Relaxed structures from a DFT study of Al on Ga's site at the threading edge (a-type) dislocation in GaN (P63mc)

They can include metastable forms and reference structures, such as a clean host or a free molecule. Learned potentials proposed many of the starting structures, and made any amorphous part.

Carriers that the clean core traps (340 Ga and 340 N atoms, charge -2), relaxed in r2SCAN:
680
Lattice="27.1054 0 -0.0001 1.511 27.6512 -0.0001 0 0 10.3674" pbc="T T T"
Ga 19.52 1.54 0.001
Ga 16.192 1.603 0.001
Ga 22.856 1.593 0.001
Ga 12.82 1.77 0.003
Ga 26.247 1.755 0.003
Ga 2.556 1.941 0.004
Ga 9.426 1.953 0.004
Ga 5.995 2.128 0.002
Ga 17.883 4.286 0.001
Ga 21.16 4.274 0.001
Ga 24.461 4.35 0
Ga 14.596 4.381 0
Ga 0.708 4.51 -0.001
Ga 4.121 4.739 0.006
Ga 7.867 4.757 0.006
Ga 19.522 7.011 0.001
Ga 22.717 7.034 0
Ga 16.336 7.073 0.001
Ga 25.907 7.145 -0.001
Ga 13.169 7.207 0
Ga 1.945 7.352 0.001
Ga 10.044 7.403 0.002
Ga 17.976 9.808 0.001
Ga 21.073 9.775 0
Ga 14.91 9.94 0.003
Ga 24.162 9.852 0.002
Ga 27.195 10.041 0.004
Ga 11.897 10.131 0.005
Ga 3.011 10.376 0.001
Ga 8.97 10.417 0.002
Ga 16.491 12.684 -0.001
Ga 25.593 12.756 -0.001
Ga 13.503 12.897 0.001
Ga 1.442 13.059 0.001
Ga 10.528 13.124 0.005
Ga 4.451 13.266 0.005
Ga 7.515 13.287 0.006
Ga 12.079 15.864 0.004
Ga 2.896 15.974 0.004
Ga 9.046 16.014 0.008
Ga 5.969 16.055 0.007
Ga 13.683 18.61 0.001
Ga 1.286 18.689 0.001
Ga 10.614 18.749 0.007
Ga 4.386 18.797 0.007
Ga 7.506 18.817 0.008
Ga 15.431 21.316 0.009
Ga 26.642 21.365 0.008
Ga 2.71 21.5 0.005
Ga 9.102 21.549 0.006
Ga 12.281 21.459 0.005
Ga 5.906 21.564 0.006
Ga 17.506 23.895 -0.001
Ga 24.567 23.917 -0.001
Ga 14.121 24.096 0.002
Ga 27.971 24.122 0.002
Ga 10.797 24.239 0.004
Ga 4.208 24.256 0.004
Ga 7.506 24.295 0.004
Ga 15.936 26.662 0.003
Ga 26.144 26.667 0.003
Ga 12.547 26.849 0.004
Ga 2.449 26.853 0.004
Ga 5.837 27.003 0.004
Ga 9.173 27.001 0.004
N 17.976 9.812 1.946
N 21.077 9.775 1.944
N 24.17 9.855 1.945
N 27.212 10.049 1.947
N 3.036 10.375 1.93
N 8.943 10.418 1.931
N 5.989 10.65 1.908
N 19.525 12.556 1.93
N 22.574 12.577 1.93
N 16.499 12.697 1.941
N 25.585 12.768 1.939
N 13.507 12.913 1.947
N 1.438 13.065 1.94
N 10.532 13.134 1.944
N 4.439 13.292 1.936
N 7.527 13.313 1.937
N 21.037 15.287 1.894
N 18.04 15.418 1.924
N 24.029 15.462 1.923
N 15.078 15.682 1.94
N 26.979 15.781 1.937
N 12.083 15.879 1.947
N 2.891 15.989 1.943
N 9.056 16.031 1.947
N 5.971 16.068 1.947
N 19.569 18.095 1.882
N 22.49 18.114 1.88
N 16.679 18.441 1.92
N 25.377 18.5 1.918
N 13.671 18.624 1.946
N 1.298 18.699 1.944
N 18.532 21.16 1.928
N 23.521 21.183 1.928
N 19.521 1.525 1.966
N 16.192 1.585 1.968
N 22.857 1.571 1.968
N 26.253 1.73 1.968
N 12.815 1.75 1.969
N 2.563 1.918 1.972
N 9.419 1.933 1.972
N 5.995 2.096 1.979
N 17.882 4.274 1.963
N 21.163 4.261 1.963
N 24.471 4.333 1.964
N 14.587 4.37 1.965
N 0.73 4.497 1.968
N 11.242 4.537 1.969
N 4.168 4.711 1.977
N 7.817 4.732 1.978
N 19.524 7.006 1.956
N 22.732 7.027 1.956
N 16.323 7.071 1.958
N 25.954 7.142 1.958
N 13.121 7.21 1.961
N 2.093 7.359 1.958
N 9.893 7.414 1.959
N 5.211 7.798 1.959
N 6.78 7.808 1.96
N 14.905 9.949 1.951
N 11.878 10.143 1.95
N 4.39 18.804 1.951
N 7.51 18.823 1.953
N 10.615 18.76 1.952
N 15.442 21.313 1.963
N 26.629 21.356 1.962
N 2.706 21.494 1.958
N 9.104 21.546 1.959
N 12.287 21.458 1.959
N 5.907 21.559 1.959
N 21.031 23.623 1.974
N 17.489 23.889 1.966
N 24.582 23.905 1.965
N 14.115 24.075 1.964
N 27.978 24.095 1.963
N 4.21 24.236 1.964
N 10.797 24.223 1.965
N 7.507 24.28 1.965
N 19.348 26.453 1.971
N 22.717 26.453 1.97
N 15.931 26.641 1.969
N 26.15 26.641 1.968
N 2.452 26.825 1.968
N 12.545 26.825 1.968
N 5.834 26.979 1.971
N 9.176 26.979 1.971
Ga 19.909 19.94 2.392
Ga 22.148 19.958 2.391
Ga 21.036 17.099 2.538
Ga 17.851 0.658 2.593
Ga 21.191 0.656 2.593
Ga 14.471 0.823 2.596
Ga 24.585 0.821 2.596
Ga 0.889 1.005 2.598
Ga 11.083 1.008 2.598
Ga 4.309 1.178 2.596
Ga 7.679 1.18 2.596
Ga 16.219 3.431 2.595
Ga 19.52 3.371 2.595
Ga 22.828 3.416 2.595
Ga 12.883 3.588 2.597
Ga 26.183 3.565 2.597
Ga 2.482 3.755 2.602
Ga 9.499 3.773 2.602
Ga 5.995 3.973 2.603
Ga 17.909 6.118 2.595
Ga 21.134 6.103 2.595
Ga 14.688 6.214 2.596
Ga 24.371 6.175 2.595
Ga 0.526 6.333 2.595
Ga 11.451 6.378 2.596
Ga 3.817 6.534 2.599
Ga 8.176 6.557 2.599
Ga 19.52 8.848 2.595
Ga 16.404 8.915 2.597
Ga 22.648 8.869 2.595
Ga 25.754 8.981 2.598
Ga 13.325 9.056 2.6
Ga 1.699 9.187 2.602
Ga 10.293 9.248 2.603
Ga 4.611 9.556 2.598
Ga 7.379 9.572 2.597
Ga 21.057 11.613 2.588
Ga 17.981 11.651 2.592
Ga 24.129 11.694 2.592
Ga 14.946 11.798 2.596
Ga 27.151 11.897 2.595
Ga 11.948 11.998 2.597
Ga 3.006 12.2 2.597
Ga 8.974 12.241 2.599
Ga 5.988 12.408 2.599
Ga 19.515 14.386 2.576
Ga 22.571 14.407 2.577
Ga 16.499 14.54 2.588
Ga 25.581 14.609 2.588
Ga 13.527 14.768 2.592
Ga 1.435 14.902 2.593
Ga 10.53 14.969 2.598
Ga 4.446 15.099 2.6
Ga 7.507 15.12 2.601
Ga 18.056 17.255 2.562
Ga 24.013 17.298 2.561
Ga 15.132 17.537 2.583
Ga 26.935 17.625 2.583
Ga 12.113 17.719 2.596
Ga 2.863 17.814 2.597
Ga 5.953 17.89 2.599
Ga 9.051 17.856 2.599
Ga 16.95 20.261 2.582
Ga 25.114 20.312 2.582
Ga 1.143 20.521 2.597
Ga 13.832 20.455 2.597
Ga 4.319 20.631 2.597
Ga 10.679 20.59 2.597
Ga 7.503 20.652 2.598
Ga 19.142 22.89 2.581
Ga 22.923 22.911 2.581
Ga 15.748 23.121 2.588
Ga 26.332 23.159 2.588
Ga 2.572 23.318 2.592
Ga 12.423 23.285 2.592
Ga 5.868 23.391 2.595
Ga 9.14 23.378 2.595
Ga 21.031 25.516 2.584
Ga 17.594 25.709 2.594
Ga 24.477 25.722 2.594
Ga 14.2 25.9 2.596
Ga 27.891 25.916 2.596
Ga 4.171 26.07 2.595
Ga 7.506 26.119 2.595
Ga 10.833 26.059 2.595
N 17.912 6.122 4.549
N 21.128 6.109 4.548
N 14.711 6.214 4.549
N 24.348 6.179 4.548
N 0.447 6.324 4.546
N 11.534 6.365 4.547
N 3.562 6.492 4.528
N 8.438 6.513 4.528
N 19.516 8.839 4.539
N 16.403 8.902 4.541
N 22.643 8.859 4.539
N 13.341 9.039 4.542
N 25.741 8.967 4.539
N 1.663 9.166 4.537
N 10.333 9.223 4.539
N 4.54 9.539 4.51
N 7.454 9.556 4.51
N 17.968 11.628 4.531
N 21.056 11.592 4.528
N 24.14 11.671 4.53
N 14.937 11.778 4.538
N 27.159 11.878 4.535
N 11.942 11.975 4.541
N 3.005 12.191 4.529
N 8.979 12.233 4.531
N 5.99 12.37 4.519
N 19.5 14.347 4.509
N 22.588 14.369 4.509
N 16.489 14.523 4.527
N 25.594 14.594 4.525
N 13.514 14.743 4.538
N 1.447 14.886 4.532
N 10.521 14.955 4.539
N 4.455 15.08 4.534
N 7.5 15.101 4.536
N 21.039 17.01 4.454
N 18.075 17.244 4.492
N 23.999 17.288 4.491
N 15.139 17.515 4.531
N 26.929 17.609 4.529
N 12.112 17.705 4.543
N 2.863 17.804 4.54
N 9.046 17.846 4.544
N 5.951 17.883 4.543
N 20.244 19.861 4.466
N 21.817 19.872 4.465
N 17.108 20.247 4.535
N 24.959 20.302 4.534
N 17.845 0.691 4.561
N 21.196 0.692 4.56
N 14.469 0.851 4.56
N 24.586 0.853 4.559
N 0.889 1.036 4.562
N 11.083 1.034 4.562
N 4.314 1.212 4.567
N 7.674 1.212 4.567
N 19.519 3.39 4.556
N 22.828 3.438 4.556
N 16.218 3.45 4.557
N 12.889 3.604 4.558
N 26.177 3.586 4.557
N 2.47 3.77 4.566
N 9.512 3.785 4.566
N 5.996 4.033 4.579
N 13.882 20.45 4.552
N 28.2 20.52 4.551
N 4.305 20.634 4.551
N 10.691 20.589 4.552
N 7.502 20.655 4.551
N 19.203 22.94 4.552
N 22.864 22.961 4.551
N 15.77 23.135 4.556
N 26.31 23.177 4.555
N 2.565 23.336 4.555
N 12.428 23.298 4.556
N 5.866 23.405 4.556
N 9.14 23.391 4.556
N 21.032 25.573 4.563
N 17.599 25.738 4.562
N 24.472 25.754 4.561
N 14.2 25.924 4.56
N 27.89 25.946 4.56
N 4.174 26.098 4.561
N 7.505 26.141 4.56
N 10.829 26.084 4.561
Ga 4.884 7.716 5.094
Ga 7.11 7.732 5.094
Ga 19.655 18.105 5.143
Ga 22.409 18.124 5.145
Ga 19.52 1.542 5.185
Ga 16.191 1.604 5.186
Ga 22.857 1.595 5.186
Ga 12.822 1.767 5.187
Ga 26.245 1.752 5.187
Ga 2.554 1.938 5.188
Ga 9.427 1.949 5.188
Ga 5.995 2.126 5.185
Ga 17.883 4.287 5.185
Ga 21.161 4.275 5.185
Ga 14.595 4.382 5.184
Ga 24.462 4.351 5.184
Ga 0.708 4.51 5.183
Ga 11.265 4.545 5.183
Ga 4.12 4.737 5.19
Ga 7.867 4.756 5.19
Ga 19.522 7.013 5.184
Ga 22.717 7.035 5.184
Ga 16.336 7.074 5.184
Ga 25.907 7.147 5.183
Ga 13.169 7.21 5.184
Ga 1.944 7.354 5.185
Ga 10.044 7.403 5.186
Ga 17.975 9.811 5.185
Ga 21.073 9.778 5.184
Ga 14.913 9.945 5.187
Ga 24.163 9.855 5.186
Ga 27.192 10.047 5.188
Ga 11.898 10.133 5.189
Ga 3.011 10.377 5.185
Ga 8.97 10.417 5.186
Ga 5.99 10.576 5.175
Ga 19.52 12.553 5.18
Ga 22.578 12.575 5.18
Ga 16.499 12.699 5.182
Ga 25.585 12.771 5.182
Ga 13.505 12.9 5.186
Ga 1.441 13.061 5.186
Ga 10.529 13.126 5.189
Ga 4.45 13.268 5.189
Ga 7.515 13.287 5.19
Ga 21.038 15.272 5.17
Ga 18.057 15.434 5.171
Ga 24.014 15.479 5.171
Ga 15.083 15.67 5.182
Ga 26.976 15.773 5.182
Ga 12.083 15.865 5.189
Ga 2.893 15.975 5.189
Ga 9.048 16.015 5.192
Ga 5.968 16.056 5.191
Ga 16.739 18.417 5.185
Ga 25.322 18.479 5.186
Ga 13.702 18.605 5.19
Ga 1.269 18.684 5.189
Ga 10.623 18.748 5.192
Ga 4.377 18.796 5.192
Ga 7.507 18.816 5.192
Ga 18.864 21.089 5.174
Ga 23.196 21.113 5.172
Ga 15.571 21.283 5.181
Ga 26.504 21.331 5.181
Ga 12.332 21.45 5.188
Ga 2.662 21.491 5.187
Ga 9.114 21.545 5.189
Ga 5.895 21.561 5.189
Ga 21.031 23.678 5.188
Ga 17.529 23.88 5.19
Ga 24.543 23.899 5.19
Ga 14.141 24.075 5.187
Ga 27.95 24.1 5.187
Ga 4.199 24.247 5.187
Ga 10.806 24.231 5.187
Ga 7.506 24.289 5.188
Ga 19.347 26.477 5.184
Ga 22.717 26.479 5.184
Ga 15.942 26.655 5.188
Ga 26.138 26.659 5.188
Ga 2.443 26.845 5.188
Ga 12.553 26.84 5.188
Ga 5.835 26.999 5.187
Ga 9.175 26.997 5.187
N 19.573 18.101 7.037
N 22.486 18.12 7.038
N 17.882 4.275 7.147
N 21.163 4.261 7.146
N 24.471 4.333 7.148
N 14.587 4.37 7.149
N 19.524 7.006 7.14
N 22.732 7.028 7.14
N 16.323 7.071 7.142
N 25.954 7.142 7.142
N 13.121 7.21 7.144
N 2.093 7.36 7.141
N 9.893 7.414 7.143
N 5.212 7.798 7.142
N 6.781 7.809 7.143
N 17.976 9.812 7.13
N 21.077 9.776 7.128
N 24.17 9.855 7.129
N 14.905 9.95 7.133
N 27.212 10.05 7.13
N 11.878 10.143 7.134
N 3.036 10.375 7.114
N 8.943 10.418 7.115
N 5.989 10.65 7.092
N 19.525 12.557 7.114
N 22.574 12.579 7.114
N 16.5 12.699 7.122
N 25.584 12.77 7.12
N 13.507 12.913 7.131
N 1.438 13.066 7.124
N 10.532 13.134 7.128
N 4.439 13.292 7.12
N 7.527 13.313 7.121
N 21.037 15.29 7.089
N 18.042 15.424 7.1
N 24.027 15.468 7.099
N 15.078 15.684 7.125
N 26.979 15.782 7.122
N 12.083 15.879 7.13
N 2.89 15.99 7.127
N 9.056 16.031 7.131
N 5.971 16.068 7.13
N 16.685 18.442 7.118
N 25.371 18.5 7.117
N 13.675 18.622 7.13
N 1.294 18.697 7.128
N 4.389 18.803 7.134
N 7.51 18.823 7.136
N 10.616 18.759 7.135
N 18.571 21.153 7.075
N 23.482 21.176 7.073
N 15.462 21.308 7.121
N 26.609 21.351 7.119
N 2.7 21.493 7.136
N 9.106 21.545 7.14
N 12.294 21.456 7.136
N 5.905 21.559 7.14
N 14.117 24.072 7.146
N 27.976 24.092 7.146
N 4.209 24.234 7.147
N 10.798 24.222 7.148
N 7.507 24.279 7.148
N 19.521 1.526 7.15
N 16.192 1.585 7.152
N 22.857 1.572 7.152
N 12.815 1.75 7.152
N 26.252 1.73 7.152
N 2.562 1.918 7.155
N 9.419 1.933 7.155
N 5.995 2.096 7.162
N 0.73 4.497 7.152
N 11.242 4.537 7.153
N 4.168 4.711 7.161
N 7.818 4.731 7.162
N 21.031 23.629 7.166
N 17.492 23.885 7.152
N 24.579 23.901 7.152
N 19.348 26.454 7.156
N 22.716 26.454 7.155
N 15.932 26.641 7.152
N 26.149 26.641 7.151
N 2.451 26.824 7.15
N 12.546 26.824 7.151
N 5.834 26.979 7.154
N 9.177 26.979 7.154
Ga 21.036 17.114 7.729
Ga 17.851 0.657 7.777
Ga 21.191 0.656 7.777
Ga 14.471 0.823 7.78
Ga 24.585 0.82 7.78
Ga 0.889 1.005 7.781
Ga 11.083 1.008 7.781
Ga 4.309 1.178 7.779
Ga 7.68 1.179 7.779
Ga 16.219 3.431 7.779
Ga 19.52 3.371 7.778
Ga 22.828 3.416 7.779
Ga 12.883 3.588 7.78
Ga 26.183 3.565 7.78
Ga 2.482 3.755 7.785
Ga 9.499 3.773 7.785
Ga 5.995 3.973 7.786
Ga 17.909 6.118 7.779
Ga 21.134 6.103 7.778
Ga 14.688 6.214 7.779
Ga 24.371 6.175 7.779
Ga 0.526 6.333 7.779
Ga 11.451 6.378 7.78
Ga 3.817 6.534 7.782
Ga 8.176 6.556 7.783
Ga 19.52 8.849 7.778
Ga 16.403 8.916 7.781
Ga 22.648 8.87 7.779
Ga 25.755 8.982 7.782
Ga 13.325 9.056 7.783
Ga 1.699 9.187 7.785
Ga 10.293 9.248 7.786
Ga 4.611 9.555 7.781
Ga 7.379 9.572 7.78
Ga 21.057 11.614 7.772
Ga 17.981 11.652 7.775
Ga 24.129 11.695 7.775
Ga 14.947 11.799 7.779
Ga 27.15 11.898 7.778
Ga 11.948 11.999 7.781
Ga 3.005 12.2 7.781
Ga 8.974 12.242 7.783
Ga 5.988 12.408 7.783
Ga 19.512 14.389 7.763
Ga 22.574 14.41 7.762
Ga 16.503 14.543 7.771
Ga 25.578 14.612 7.771
Ga 13.527 14.768 7.778
Ga 1.434 14.902 7.779
Ga 10.531 14.97 7.782
Ga 4.445 15.099 7.784
Ga 7.507 15.12 7.784
Ga 18.074 17.263 7.767
Ga 23.996 17.305 7.769
Ga 15.135 17.537 7.778
Ga 26.932 17.625 7.778
Ga 12.114 17.72 7.781
Ga 2.861 17.815 7.782
Ga 5.953 17.891 7.783
Ga 9.051 17.856 7.783
Ga 19.897 19.926 7.775
Ga 22.161 19.946 7.776
Ga 16.973 20.27 7.782
Ga 25.091 20.322 7.78
Ga 1.132 20.524 7.77
Ga 13.843 20.458 7.771
Ga 4.316 20.631 7.776
Ga 10.682 20.591 7.776
Ga 7.503 20.652 7.778
Ga 19.144 22.874 7.781
Ga 22.921 22.894 7.78
Ga 15.747 23.114 7.771
Ga 26.332 23.152 7.771
Ga 2.571 23.316 7.775
Ga 12.424 23.283 7.774
Ga 5.867 23.39 7.777
Ga 9.141 23.377 7.777
Ga 21.031 25.514 7.776
Ga 17.594 25.706 7.776
Ga 24.477 25.719 7.777
Ga 14.2 25.898 7.777
Ga 27.891 25.915 7.777
Ga 4.171 26.07 7.778
Ga 7.506 26.119 7.778
Ga 10.833 26.059 7.778
N 21.038 17.039 9.648
N 19.586 19.768 9.606
N 22.483 19.794 9.605
N 17.847 0.687 9.745
N 21.195 0.688 9.745
N 14.467 0.856 9.743
N 24.589 0.859 9.743
N 0.892 1.042 9.745
N 11.08 1.04 9.745
N 16.218 3.449 9.74
N 19.519 3.389 9.74
N 22.827 3.437 9.74
N 12.888 3.606 9.742
N 26.177 3.588 9.741
N 2.471 3.773 9.749
N 9.511 3.787 9.75
N 17.913 6.121 9.732
N 21.127 6.108 9.732
N 14.711 6.213 9.733
N 24.347 6.178 9.731
N 0.448 6.324 9.729
N 11.533 6.365 9.731
N 3.563 6.492 9.711
N 8.438 6.514 9.712
N 19.516 8.837 9.723
N 16.403 8.9 9.725
N 22.643 8.857 9.722
N 13.338 9.035 9.725
N 25.741 8.964 9.722
N 1.665 9.163 9.72
N 10.332 9.222 9.723
N 4.54 9.538 9.693
N 7.454 9.555 9.693
N 17.968 11.625 9.715
N 21.056 11.588 9.711
N 24.14 11.667 9.714
N 14.93 11.768 9.72
N 27.166 11.867 9.718
N 11.94 11.973 9.725
N 3.007 12.189 9.713
N 8.978 12.232 9.715
N 5.99 12.369 9.703
N 19.499 14.344 9.694
N 22.589 14.365 9.694
N 16.469 14.495 9.708
N 25.614 14.566 9.707
N 13.506 14.739 9.722
N 1.454 14.883 9.717
N 10.517 14.953 9.722
N 4.458 15.078 9.717
N 7.5 15.099 9.719
N 18.015 17.176 9.686
N 24.056 17.221 9.687
N 15.11 17.509 9.718
N 26.956 17.604 9.716
N 12.097 17.702 9.726
N 2.877 17.8 9.723
N 9.041 17.843 9.727
N 5.955 17.88 9.726
N 16.855 20.284 9.72
N 25.211 20.343 9.718
N 1.183 20.527 9.725
N 13.791 20.456 9.727
N 4.333 20.634 9.731
N 10.661 20.59 9.732
N 7.501 20.654 9.732
N 19.152 22.94 9.747
N 22.917 22.964 9.746
N 15.733 23.158 9.741
N 26.348 23.202 9.74
N 2.581 23.345 9.739
N 12.412 23.307 9.74
N 5.87 23.409 9.739
N 9.136 23.394 9.739
N 17.589 25.75 9.743
N 24.483 25.768 9.743
N 14.191 25.94 9.742
N 27.9 25.962 9.741
N 4.179 26.105 9.744
N 7.505 26.145 9.743
N 10.825 26.091 9.744
N 4.315 1.216 9.75
N 7.674 1.215 9.75
N 5.996 4.034 9.762
N 21.032 25.553 9.752
Ga 4.885 7.716 10.278
Ga 7.111 7.732 10.277
Ga 21.038 15.289 10.337
Ga 19.596 18.104 10.319
Ga 22.462 18.129 10.318
Ga 16.721 18.434 10.336
Ga 25.336 18.497 10.335
Ga 18.616 21.088 10.342
Ga 23.447 21.118 10.341
Ga 11.264 4.546 10.366
Ga 5.99 10.576 10.359
Ga 19.522 12.551 10.362
Ga 22.576 12.573 10.362
Ga 18.034 15.403 10.357
Ga 24.037 15.448 10.357
Ga 15.079 15.668 10.361
Ga 26.979 15.772 10.361
Ga 21.032 23.636 10.365
Ga 19.347 26.469 10.365
Ga 22.717 26.471 10.365
